Relaxed crystal structures

Sc30Ge40N (Amm2), no spin, relaxed in r2SCAN:
{"group": "Amm2", "cell": {"a": 13.62, "b": 19.217, "c": 10.209}, "sites": [["Sc", "2a", 0, 0, 0.0562], ["Sc", "4d", 0, 0.2025, 0.0521], ["Sc", "4d", 0, 0.4079, 0.0482], ["Sc", "2b", 0.5, 0, 0.9524], ["Sc", "4e", 0.5, 0.2013, 0.9498], ["Sc", "4e", 0.5, 0.4007, 0.948], ["Sc", "4c", 0.1376, 0, 0.3446], ["Sc", "8f", 0.1539, 0.2001, 0.3385], ["Sc", "8f", 0.154, 0.3984, 0.3402], ["Sc", "4c", 0.3522, 0, 0.6735], ["Sc", "8f", 0.3461, 0.1996, 0.6702], ["Sc", "8f", 0.348, 0.3997, 0.6704], ["Ge", "4c", 0.2567, 0, -0.0012], ["Ge", "8f", 0.252, 0.2008, 0.0032], ["Ge", "8f", 0.2414, 0.4019, 0.0115], ["Ge", "2a", 0, 0, 0.7929], ["Ge", "4d", 0, 0.2004, 0.789], ["Ge", "4d", 0, 0.3876, 0.7757], ["Ge", "2b", 0.5, 0, 0.2206], ["Ge", "4e", 0.5, 0.2012, 0.2174], ["Ge", "4e", 0.5, 0.3987, 0.2158], ["Ge", "4c", 0.356, 0, 0.3823], ["Ge", "8f", 0.3584, 0.1985, 0.3791], ["Ge", "8f", 0.3598, 0.399, 0.3804], ["Ge", "4c", 0.1509, 0, 0.6491], ["Ge", "8f", 0.1407, 0.2001, 0.6277], ["Ge", "8f", 0.1428, 0.4002, 0.6267], ["N", "2a", 0, 0, 0.4418]]}

Sc3Ge4 (Cmcm), relaxed in revTPSS:
{"group": "Cmcm", "cell": {"a": 3.8, "b": 10.075, "c": 13.599}, "sites": [["Sc", "4c", 0, 0.0548, 0.25], ["Sc", "8f", 0, 0.3337, 0.0972], ["Ge", "4a", 0, 0, 0], ["Ge", "4c", 0, 0.7868, 0.25], ["Ge", "8f", 0, 0.3762, 0.6084]]}
